Relaxed structures from a DFT study of Sn on Si's site next to a vacancy of Si in Si (Fd-3m)

They can include metastable forms and reference structures, such as a clean host or a free molecule. Learned potentials proposed many of the starting structures, and made any amorphous part.

A periodic cell (Si254Sn, net moment 2 μB), relaxed in DD-r2SCAN (8.5% exact exchange):
255
Lattice="-10.8755 10.8755 10.8755 10.8755 -10.8755 10.8755 10.8755 10.8755 -10.8755" pbc="T T T"
Si 9.549 9.536 -9.496
Si 8.162 10.88 -8.151
Si 10.957 8.239 -8.125
Si 9.558 6.84 -6.796
Si 6.793 14.955 -6.795
Si 10.876 5.438 -5.439
Si 13.594 8.139 -5.408
Si 8.156 8.158 -5.439
Si 10.856 10.877 -5.407
Si 14.954 4.075 -4.077
Si 6.796 6.798 -4.081
Si 12.226 6.78 -4.064
Si 9.497 9.509 -4.064
Si 6.793 12.237 -4.077
Si 4.073 14.97 -4.061
Si 5.438 2.721 -2.72
Si 16.314 2.716 -2.718
Si 8.157 5.44 -2.722
Si 13.595 5.428 -2.709
Si 5.437 8.163 -2.725
Si 10.871 8.154 -2.715
Si 8.145 10.877 -2.709
Si 5.433 13.596 -2.717
Si 2.717 16.341 -2.691
Si 4.082 1.364 -1.355
Si 14.955 1.356 -1.358
Si 6.799 4.081 -1.363
Si 12.233 4.072 -1.353
Si 17.671 4.075 -1.359
Si 4.075 6.807 -1.369
Si 9.513 6.795 -1.355
Si 6.789 9.515 -1.353
Si 12.232 9.514 -1.358
Si 4.073 12.238 -1.358
Si 6.792 14.954 -1.359
Si 14.95 6.788 -1.349
Si 9.505 12.233 -1.349
Si 2.718 2.748 -0.018
Si 8.173 2.726 -0.014
Si 13.595 2.714 0.004
Si 19.031 2.717 0.002
Si 10.874 5.437 0.004
Si 16.313 5.431 0.007
Si 5.443 5.456 -0.014
Si 2.716 8.16 0
Si 8.155 8.157 0.004
Si 13.591 8.156 0.004
Si 5.431 10.877 0.004
Si 10.873 10.874 0.004
Si 2.712 13.599 -0.002
Si 8.149 13.595 0.007
Si 0.011 16.338 0.013
Si 5.434 16.314 0.002
Si 0.081 0.031 0.083
Si 6.815 1.359 1.33
Si 4.077 4.097 1.33
Si 12.233 1.358 1.363
Si 17.673 1.356 1.361
Si 9.514 4.077 1.362
Si 14.951 4.074 1.365
Si 1.356 6.798 1.358
Si 6.794 6.797 1.362
Si 12.232 6.796 1.363
Si 4.075 9.516 1.363
Si 9.514 9.514 1.363
Si 1.349 12.236 1.351
Si 6.792 12.233 1.365
Si 4.073 14.956 1.361
Si 1.378 17.708 1.38
Si 4.155 -1.268 1.451
Si 1.449 1.437 1.451
Si 5.345 2.627 2.641
Si 10.877 -2.72 2.718
Si 8.151 -0.005 2.714
Si 13.595 -0.003 2.716
Si -0.02 2.749 2.72
Si 10.873 2.718 2.723
Si 16.313 2.716 2.721
Si 2.712 5.433 2.714
Si 8.112 5.394 2.719
Si 13.59 5.437 2.723
Si 10.857 8.14 2.723
Si -0.002 8.16 2.718
Si 5.435 8.155 2.723
Si 2.714 10.878 2.716
Si 8.154 10.873 2.723
Si -0.003 13.599 2.714
Si 5.434 13.595 2.721
Si -2.693 16.341 2.719
Si 2.722 16.32 2.724
Sn 3.401 0.683 3.402
Si 6.713 3.995 4.047
Si 4.082 -4.074 4.084
Si 14.955 -4.077 4.075
Si 6.815 -1.389 4.078
Si 12.233 -1.357 4.077
Si 17.673 -1.358 4.075
Si -1.357 1.364 4.084
Si 9.508 1.354 4.074
Si 14.951 1.362 4.082
Si 1.328 4.097 4.078
Si 12.23 4.08 4.085
Si -1.37 6.807 4.077
Si 4.072 6.79 4.074
Si 9.487 6.769 4.079
Si 14.949 6.798 4.081
Si 1.361 9.516 4.077
Si 6.798 9.512 4.085
Si 12.224 9.507 4.08
Si -1.36 12.238 4.075
Si 4.08 12.233 4.082
Si 9.516 12.231 4.081
Si -4.063 14.97 4.075
Si 1.359 14.956 4.075
Si 6.797 14.951 4.081
Si 1.449 -1.268 4.157
Si 5.345 -0.079 5.347
Si 2.639 2.627 5.346
Si 5.438 -5.439 5.44
Si 16.314 -5.437 5.435
Si 8.173 -2.734 5.445
Si 13.595 -2.715 5.433
Si 10.873 0.004 5.437
Si 16.313 0.002 5.436
Si -2.722 2.721 5.44
Si 8.12 2.699 5.418
Si 13.592 2.728 5.447
Si 5.416 5.403 5.418
Si 10.862 5.434 5.445
Si 16.309 5.439 5.44
Si -0.016 5.456 5.445
Si 8.151 8.145 5.445
Si -2.727 8.163 5.439
Si 2.721 8.155 5.437
Si 13.587 8.155 5.442
Si 0.002 10.877 5.433
Si 5.445 10.875 5.447
Si 10.872 10.87 5.442
Si -2.719 13.596 5.435
Si 2.719 13.595 5.435
Si 8.156 13.591 5.44
Si 6.713 1.328 6.715
Si 4.045 3.995 6.715
Si 14.954 -6.796 6.795
Si 6.799 -4.082 6.8
Si 12.233 -4.072 6.791
Si 4.076 -1.39 6.816
Si 9.514 -1.358 6.796
Si 14.951 -1.354 6.794
Si 1.328 1.359 6.816
Si 12.23 1.365 6.8
Si -1.364 4.081 6.8
Si 9.489 4.066 6.785
Si -4.083 6.798 6.798
Si 1.36 6.797 6.796
Si 6.783 6.772 6.785
Si 12.227 6.801 6.809
Si -1.354 9.515 6.791
Si 4.083 9.512 6.8
Si 9.519 9.509 6.809
Si -4.079 12.237 6.795
Si 1.363 12.233 6.794
Si 6.812 12.231 6.814
Si -1.361 14.954 6.794
Si 13.595 -5.428 8.147
Si 8.112 0 8.114
Si 5.416 2.699 8.122
Si 2.717 5.394 8.114
Si -2.711 10.877 8.147
Si 10.875 -8.159 8.158
Si 8.157 -5.442 8.159
Si 5.443 -2.733 8.175
Si 10.874 -2.715 8.157
Si 2.712 -0.005 8.153
Si 13.591 0.004 8.156
Si -0.016 2.726 8.175
Si 10.863 2.726 8.153
Si -2.724 5.44 8.159
Si 8.153 5.435 8.154
Si 5.443 8.145 8.153
Si -5.441 8.158 8.158
Si 0.002 8.157 8.157
Si 10.887 8.169 8.182
Si -8.153 10.88 8.164
Si 2.721 10.873 8.156
Si 8.183 10.875 8.184
Si 0.005 13.595 8.151
Si 12.226 -6.783 9.499
Si 9.513 -4.074 9.515
Si 6.794 -1.357 9.516
Si 12.232 -1.356 9.516
Si 4.072 1.354 9.51
Si 9.487 1.359 9.489
Si 1.36 4.077 9.516
Si 6.783 4.066 9.491
Si 12.227 4.09 9.521
Si -1.357 6.795 9.514
Si 4.077 6.769 9.489
Si 9.517 6.8 9.519
Si -4.065 9.509 9.499
Si 1.362 9.514 9.516
Si 6.807 9.509 9.521
Si -1.351 12.233 9.507
Si 9.558 -9.516 9.56
Si -6.798 6.84 9.56
Si -9.498 9.536 9.551
Si 10.871 -5.434 10.873
Si 8.155 -2.715 10.876
Si 5.435 0.004 10.875
Si 10.857 0.004 10.859
Si 2.721 2.718 10.874
Si 8.151 2.726 10.864
Si 0.002 5.437 10.876
Si 5.443 5.434 10.864
Si 2.721 8.14 10.859
Si -2.716 8.154 10.873
Si 8.18 8.169 10.888
Si -5.409 10.876 10.858
Si 0.002 10.874 10.875
Si 5.441 10.87 10.874
Si -8.127 8.239 10.959
Si 9.497 -6.783 12.228
Si 6.789 -4.072 12.235
Si 4.075 -1.357 12.235
Si 9.514 -1.356 12.234
Si 1.361 1.358 12.235
Si 6.798 1.365 12.231
Si -1.354 4.072 12.235
Si 4.083 4.08 12.231
Si 9.519 4.09 12.228
Si -4.065 6.78 12.228
Si 1.361 6.796 12.233
Si 6.807 6.801 12.229
Si -1.359 9.514 12.233
Si 4.078 9.507 12.226
Si 8.146 -5.428 13.597
Si 5.431 -2.715 13.597
Si 2.714 -0.003 13.597
Si 8.154 0.004 13.592
Si 0.002 2.714 13.597
Si 5.446 2.728 13.594
Si -2.711 5.428 13.597
Si 2.721 5.437 13.592
Si -5.409 8.138 13.596
Si 5.441 8.155 13.589
Si 6.792 -1.354 14.953
Si 4.08 1.362 14.952
Si 1.363 4.075 14.953
Si -1.351 6.787 14.952
Si 5.434 0.002 16.314
Si 2.719 2.716 16.314
Si 0.005 5.431 16.314
Si 4.073 -1.358 17.675
Si 1.359 1.356 17.675
Si -1.361 4.075 17.673

A periodic cell (Si254Sn, charge -1, net moment 1 μB), relaxed in DD-r2SCAN (8.5% exact exchange):
255
Lattice="-10.8755 10.8755 10.8755 10.8755 -10.8755 10.8755 10.8755 10.8755 -10.8755" pbc="T T T"
Si 9.514 9.519 -9.512
Si 10.877 8.161 -8.153
Si 8.158 10.882 -8.15
Si 9.516 6.799 -6.795
Si 6.805 9.518 -6.789
Si 10.877 5.442 -5.435
Si 8.172 8.161 -5.422
Si 5.443 10.882 -5.438
Si 4.079 4.084 -4.073
Si 9.516 4.08 -4.078
Si 6.798 6.798 -4.08
Si 12.236 6.8 -4.073
Si 4.082 9.519 -4.081
Si 9.541 9.515 -4.051
Si 6.803 12.25 -4.084
Si 5.436 2.725 -2.713
Si 10.874 2.717 -2.719
Si 2.72 5.442 -2.715
Si 8.155 5.441 -2.719
Si 13.593 5.431 -2.728
Si 5.44 8.16 -2.719
Si 10.916 8.16 -2.673
Si 2.722 10.877 -2.72
Si 8.166 10.885 -2.717
Si 5.433 13.625 -2.749
Si 14.951 1.361 -1.357
Si 1.359 4.078 -1.357
Si 6.795 4.082 -1.355
Si 12.232 4.078 -1.36
Si 17.673 4.07 -1.365
Si 4.079 6.801 -1.357
Si 9.515 6.798 -1.358
Si 14.949 6.781 -1.361
Si 1.363 9.518 -1.361
Si 6.8 9.522 -1.362
Si 4.082 12.252 -1.376
Si 1.365 14.956 -1.36
Si -0.001 0.002 0.002
Si 16.311 0.003 0.005
Si 2.717 2.717 0.001
Si 8.146 2.709 -0.001
Si 13.594 2.726 0.003
Si 0 5.439 0.001
Si 5.436 5.44 0.004
Si 10.852 5.421 -0.002
Si 2.718 8.158 0.003
Si 8.157 8.161 0.001
Si 0.002 10.879 -0.003
Si 5.437 10.885 -0.009
Si 2.722 13.596 -0.001
Si 0.01 16.325 0
Si 4.076 -1.356 1.361
Si 1.343 1.375 1.364
Si 6.789 1.353 1.36
Si 12.233 1.36 1.358
Si 17.671 1.366 1.365
Si 4.075 4.077 1.363
Si 9.501 4.064 1.36
Si 14.944 4.097 1.363
Si 1.358 6.798 1.364
Si 6.797 6.8 1.361
Si 12.21 6.758 1.362
Si 4.08 9.519 1.357
Si 9.522 9.51 1.366
Si 1.363 12.237 1.358
Si 6.8 12.239 1.353
Si -1.343 14.969 1.359
Si 4.082 14.957 1.356
Si 1.366 17.682 1.36
Si 16.315 -2.718 2.722
Si 2.71 0.008 2.721
Si 8.149 -0.009 2.718
Si 13.599 0.003 2.715
Si -0.026 2.746 2.718
Si 5.433 2.716 2.722
Si 10.858 2.704 2.72
Si 16.307 2.734 2.713
Si 2.715 5.434 2.725
Si 8.152 5.436 2.721
Si 13.555 5.42 2.742
Si 10.878 8.149 2.726
Si -0.007 8.163 2.713
Si 5.435 8.154 2.722
Si -2.695 10.915 2.717
Si 2.718 10.873 2.718
Si 8.157 10.875 2.715
Si 0.014 13.609 2.719
Si 5.44 13.596 2.716
Si -2.718 16.313 2.721
Si 2.726 16.32 2.719
Si 4.08 -4.074 4.082
Si 1.357 -1.353 4.085
Si 6.792 -1.363 4.082
Si 12.242 -1.36 4.069
Si 9.505 1.348 4.078
Si -1.364 1.374 4.088
Si 4.072 1.359 4.085
Si 14.957 1.366 4.076
Si 1.349 4.08 4.088
Si 6.793 4.077 4.08
Si 12.212 4.054 4.083
Si -1.394 6.817 4.059
Si 4.078 6.788 4.088
Si 9.513 6.794 4.082
Si 1.358 9.512 4.078
Si 6.797 9.515 4.076
Si 12.211 9.513 4.116
Si 4.079 12.233 4.074
Si 9.515 12.234 4.078
Si -1.337 12.252 4.081
Si 1.369 14.963 4.08
Si -2.801 8.196 5.349
Si 5.44 -5.435 5.44
Si 2.72 -2.713 5.445
Si 8.157 -2.721 5.439
Si 13.601 -2.718 5.431
Si 5.433 -0.003 5.445
Si 10.885 0 5.427
Si 8.15 2.717 5.439
Si 13.594 2.721 5.437
Si -2.736 2.751 5.422
Si 10.869 5.432 5.444
Si -0.025 5.451 5.425
Si 2.715 8.151 5.441
Si 8.152 8.155 5.439
Si -5.434 10.892 5.439
Si 0 10.875 5.437
Si 5.436 10.872 5.436
Si -2.716 13.595 5.439
Si 2.72 13.591 5.434
Si -5.436 16.312 5.435
Si 0.004 0.009 5.453
Si 2.712 2.713 5.454
Si 5.433 5.421 5.455
Si 13.557 8.133 5.454
Si 10.853 10.878 5.453
Si 14.957 4.128 6.748
Si -4.104 6.818 6.748
Si 9.516 -6.797 6.796
Si 6.796 -4.075 6.805
Si 12.244 -4.079 6.788
Si 4.083 -1.365 6.813
Si 9.532 -1.359 6.783
Si 1.376 1.343 6.83
Si 6.797 1.359 6.8
Si 12.24 1.36 6.796
Si 4.082 4.048 6.828
Si -1.363 4.081 6.794
Si 9.51 4.076 6.8
Si 1.349 6.788 6.795
Si 6.793 6.796 6.799
Si 12.212 6.793 6.821
Si -1.401 9.513 6.752
Si 4.075 9.513 6.798
Si 9.502 9.516 6.811
Si -4.078 12.242 6.806
Si 1.36 12.232 6.798
Si 6.795 12.231 6.794
Si 4.079 14.948 6.792
Si 10.889 -2.718 8.144
Si 8.178 0.005 8.134
Si -2.737 5.455 8.124
Si -5.444 8.162 8.141
Si -0.026 8.158 8.13
Si 10.875 -8.156 8.158
Si 8.159 -5.439 8.157
Si 5.446 -2.715 8.177
Si 2.743 -0.02 8.206
Si 0.002 2.716 8.16
Si 5.434 2.67 8.206
Si 10.88 2.721 8.155
Si 2.712 5.423 8.163
Si 8.151 5.437 8.159
Si 13.594 5.439 8.154
Si 5.433 8.154 8.16
Si 10.859 8.156 8.171
Si -2.721 10.873 8.152
Si 2.717 10.875 8.159
Si 8.147 10.877 8.166
Si 5.436 13.589 8.151
Si 9.514 -9.514 9.521
Si 9.537 -4.08 9.501
Si 6.834 -1.336 9.5
Si -1.336 1.346 9.529
Si 9.522 1.365 9.511
Si 1.376 4.046 9.533
Si -4.073 4.084 9.501
Si 6.797 4.076 9.517
Si -6.794 6.8 9.509
Si -1.365 6.789 9.502
Si 4.072 6.791 9.516
Si 9.505 6.798 9.527
Si -9.518 9.518 9.516
Si -4.081 9.511 9.51
Si 1.343 9.512 9.501
Si 6.79 9.516 9.523
Si -6.801 12.233 9.514
Si -1.362 12.231 9.514
Si 1.441 -1.398 9.606
Si 4.131 1.262 9.615
Si 8.179 -2.715 10.838
Si 8.155 -8.152 10.878
Si 5.44 -5.439 10.859
Si 0.033 -0.02 10.896
Si -2.71 2.717 10.866
Si 2.743 2.671 10.896
Si 8.179 2.743 10.871
Si -5.433 5.438 10.869
Si 0.004 5.424 10.867
Si 5.433 5.431 10.878
Si -8.152 8.161 10.872
Si -2.718 8.151 10.869
Si 2.71 8.155 10.868
Si 8.149 8.157 10.885
Si -5.44 10.871 10.872
Si -0.001 10.874 10.874
Si 2.802 -2.788 10.994
Si 5.51 -0.124 11.002
Si 9.475 -6.752 12.238
Si 6.714 -3.963 12.166
Si 9.513 -1.352 12.228
Si 6.835 1.377 12.212
Si -1.335 4.052 12.236
Si 4.083 4.064 12.241
Si -4.071 6.789 12.234
Si 1.357 6.791 12.229
Si 6.792 6.794 12.239
Si -1.362 9.512 12.232
Si 4.076 9.515 12.232
Si 1.44 1.272 12.273
Sn 4.757 -2.039 12.915
Si 8.075 -5.35 13.557
Si 0.04 2.674 13.592
Si 5.447 2.7 13.591
Si -2.704 5.423 13.59
Si 2.72 5.432 13.589
Si -5.436 8.153 13.593
Si 0.001 8.153 13.591
Si 2.801 -0.115 13.664
Si 4.005 -3.954 14.828
Si 6.713 -1.29 14.836
Si 6.772 -6.749 14.934
Si 4.079 6.794 14.95
Si 4.075 1.361 14.971
Si -4.078 4.08 14.953
Si 1.36 4.074 14.952
Si 6.796 4.072 14.951
Si -1.36 6.795 14.952
Si 5.384 -5.34 16.215
Si -2.72 2.719 16.311
Si 2.718 2.728 16.319
Si 0.001 5.436 16.309
Si 4.069 -1.363 17.653
Si 1.356 1.36 17.672
Si 2.719 -0.003 19.025

A periodic cell (Si254Sn, charge +1, net moment 1 μB), relaxed in r2SCAN:
255
Lattice="-10.8885 10.8885 10.8885 10.8885 -10.8885 10.8885 10.8885 10.8885 -10.8885" pbc="T T T"
Si 9.561 9.546 -9.508
Si 8.171 10.892 -8.163
Si 10.968 8.243 -8.139
Si 9.569 6.844 -6.802
Si 14.971 6.798 -6.793
Si 6.806 9.529 -6.808
Si 6.802 14.972 -6.804
Si 16.336 5.437 -5.438
Si 13.611 8.139 -5.407
Si 8.167 8.168 -5.448
Si 10.872 10.885 -5.423
Si 8.163 13.611 -5.443
Si 6.805 6.806 -4.087
Si 12.238 6.781 -4.063
Si 9.512 9.516 -4.07
Si 6.802 12.251 -4.083
Si 4.079 14.988 -4.067
Si 5.448 2.728 -2.73
Si 8.169 5.448 -2.728
Si 13.613 5.431 -2.71
Si 5.446 8.175 -2.731
Si 10.885 8.163 -2.716
Si 8.158 10.891 -2.715
Si 5.439 13.613 -2.721
Si 2.716 16.358 -2.697
Si 4.083 1.373 -1.369
Si 14.974 1.357 -1.358
Si 6.807 4.087 -1.367
Si 12.247 4.075 -1.352
Si 17.693 4.079 -1.36
Si 4.08 6.818 -1.373
Si 9.524 6.802 -1.355
Si 6.799 9.526 -1.356
Si 12.245 9.521 -1.353
Si 9.523 12.243 -1.355
Si 4.079 12.251 -1.361
Si 6.802 14.97 -1.362
Si 14.968 6.793 -1.348
Si 5.465 0.021 -0.016
Si 10.891 -0.002 0
Si 8.181 2.734 -0.013
Si 13.612 2.716 0.005
Si 19.055 2.718 0.001
Si 2.723 2.759 -0.027
Si 10.888 5.444 0.004
Si 16.334 5.435 0.009
Si 5.455 5.468 -0.02
Si 2.721 8.173 -0.003
Si 8.166 8.168 0.003
Si 13.609 8.163 0.007
Si 5.439 10.891 0.002
Si 10.888 10.886 0.007
Si 2.715 13.612 -0.003
Si 5.438 16.332 0.004
Si 0.008 16.352 0.009
Si 0.079 0.026 0.076
Si 6.82 1.364 1.34
Si 4.082 4.11 1.324
Si 9.529 -1.362 1.361
Si 4.166 -1.299 1.423
Si 1.455 1.437 1.432
Si 12.249 1.359 1.364
Si 17.695 1.358 1.363
Si 9.526 4.082 1.365
Si 14.969 4.079 1.367
Si 1.357 6.813 1.355
Si 6.803 6.807 1.363
Si 12.246 6.803 1.367
Si 4.081 9.528 1.363
Si 9.525 9.525 1.366
Si 6.804 12.246 1.364
Si 1.351 12.25 1.352
Si -1.358 14.981 1.356
Si 4.078 14.968 1.362
Si 1.375 17.717 1.381
Si 5.349 2.651 2.647
Si 5.465 -2.738 2.743
Si 10.891 -2.722 2.721
Si 8.161 -0.002 2.72
Si 13.612 -0.003 2.719
Si -0.016 2.743 2.72
Si 10.886 2.72 2.725
Si 16.332 2.719 2.724
Si 8.124 5.405 2.72
Si 13.607 5.442 2.726
Si 2.721 5.452 2.71
Si 10.872 8.15 2.726
Si -0.001 8.173 2.72
Si 5.443 8.169 2.724
Si 2.718 10.891 2.72
Si 8.165 10.886 2.726
Si -0.003 13.613 2.717
Si 5.443 13.609 2.722
Si 2.725 16.333 2.727
Si -2.696 16.359 2.721
Sn 3.402 0.68 3.402
Si 14.974 -4.081 4.08
Si 6.82 -1.382 4.086
Si 12.249 -1.358 4.082
Si -1.357 1.363 4.086
Si 9.521 1.358 4.08
Si 14.969 1.364 4.087
Si 6.725 4.007 4.057
Si 1.339 4.099 4.062
Si 12.245 4.084 4.089
Si -1.365 6.811 4.077
Si 4.079 6.805 4.079
Si 9.5 6.779 4.084
Si 14.967 6.805 4.085
Si 1.361 9.529 4.084
Si 6.807 9.525 4.089
Si 12.239 9.518 4.084
Si 4.086 12.247 4.086
Si 9.527 12.246 4.086
Si -1.361 12.252 4.08
Si -4.067 14.988 4.08
Si 1.361 14.969 4.081
Si 6.805 14.966 4.086
Si 1.455 -1.29 4.159
Si 13.612 -2.718 5.439
Si 5.349 -0.076 5.374
Si 10.886 0.003 5.443
Si 16.332 0.002 5.442
Si 2.638 2.661 5.383
Si 8.132 2.704 5.426
Si 5.43 5.421 5.425
Si 10.875 5.439 5.449
Si 16.328 5.445 5.447
Si -2.726 8.17 5.446
Si 2.726 8.17 5.443
Si 8.162 8.157 5.45
Si 13.604 8.163 5.446
Si 0 10.892 5.442
Si 10.886 10.883 5.447
Si -2.721 13.613 5.44
Si 2.723 13.61 5.443
Si 8.167 13.606 5.447
Si 0.001 16.331 5.443
Si 8.181 -2.735 5.456
Si 13.607 2.731 5.453
Si -0.009 5.458 5.455
Si 5.453 10.888 5.454
Si 6.725 1.335 6.729
Si 4.07 4.011 6.733
Si 6.807 -4.089 6.809
Si 12.247 -4.074 6.797
Si 4.081 -1.398 6.832
Si 9.526 -1.357 6.804
Si 14.969 -1.355 6.801
Si 1.339 1.34 6.822
Si 12.245 1.366 6.807
Si -1.363 4.082 6.804
Si 9.502 4.071 6.794
Si -4.086 6.804 6.804
Si 1.366 6.806 6.802
Si 6.796 6.786 6.796
Si 12.241 6.808 6.813
Si -1.358 9.526 6.802
Si 4.089 9.526 6.809
Si 9.53 9.522 6.815
Si 1.365 12.247 6.804
Si 6.821 12.246 6.822
Si -4.083 12.252 6.799
Si -1.362 14.97 6.803
Si 4.083 14.965 6.809
Si 8.124 -0.003 8.128
Si 5.43 2.703 8.144
Si 2.718 5.407 8.13
Si 8.169 -5.45 8.17
Si 13.613 -5.432 8.154
Si 5.455 -2.742 8.19
Si 10.888 -2.718 8.166
Si 2.721 -0.012 8.175
Si 13.607 0.004 8.164
Si -0.009 2.732 8.18
Si 10.875 2.727 8.161
Si -2.727 5.447 8.169
Si 8.164 5.442 8.164
Si -5.45 8.17 8.166
Si 0.002 8.168 8.168
Si 5.452 8.158 8.164
Si 10.896 8.175 8.185
Si -8.163 10.893 8.167
Si -2.719 10.895 8.161
Si 2.725 10.887 8.167
Si 8.193 10.887 8.193
Si 0.005 13.612 8.162
Si 5.446 13.605 8.169
Si 12.238 -6.785 9.504
Si 9.524 -4.078 9.524
Si 6.803 -1.359 9.53
Si 12.246 -1.356 9.525
Si 4.079 1.357 9.527
Si 9.5 1.362 9.502
Si 1.366 4.08 9.528
Si 6.797 4.074 9.509
Si 12.241 4.091 9.531
Si -1.358 6.803 9.525
Si 4.088 6.78 9.503
Si 9.529 6.808 9.53
Si -4.075 9.517 9.514
Si 1.365 9.525 9.527
Si 6.817 9.523 9.533
Si -1.354 12.247 9.521
Si 9.569 -9.525 9.566
Si -6.802 6.842 9.565
Si -9.514 9.547 9.55
Si 10.886 -5.438 10.885
Si 8.166 -2.719 10.891
Si 5.443 0.002 10.891
Si 10.872 0.003 10.872
Si -2.726 2.724 10.892
Si 2.726 2.721 10.892
Si 8.162 2.727 10.88
Si 0.002 5.445 10.89
Si 5.452 5.441 10.881
Si -2.721 8.168 10.89
Si 2.725 8.15 10.873
Si 8.19 8.178 10.9
Si 5.448 10.883 10.888
Si -8.155 8.239 10.961
Si 9.512 -6.792 12.238
Si 6.8 -4.078 12.249
Si 9.525 -1.356 12.248
Si 6.807 1.367 12.247
Si -1.358 4.08 12.248
Si 4.089 4.087 12.248
Si -4.075 6.792 12.24
Si 1.365 6.804 12.248
Si 6.817 6.811 12.245
Si 4.085 9.519 12.241
Si 4.081 -1.359 12.251
Si 1.361 1.361 12.251
Si 8.158 -5.438 13.614
Si 5.439 -2.72 13.614
Si 2.718 -0.003 13.614
Si 8.165 0.003 13.609
Si 0 2.72 13.615
Si 5.453 2.731 13.61
Si -2.719 5.439 13.617
Si 2.725 5.444 13.609
Si 5.448 8.165 13.606
Si 6.804 -1.359 14.968
Si 4.086 1.364 14.969
Si 1.365 4.082 14.969
Si -1.354 6.799 14.969
Si 5.443 0 16.332
Si 2.723 2.72 16.332
Si 0.004 5.439 16.334
Si 5.446 5.447 16.328
Si 4.078 -1.36 17.691
Si 1.361 1.359 17.692
Si -1.362 4.08 17.692
Si 4.083 4.087 17.687
Si 0.001 2.72 19.053
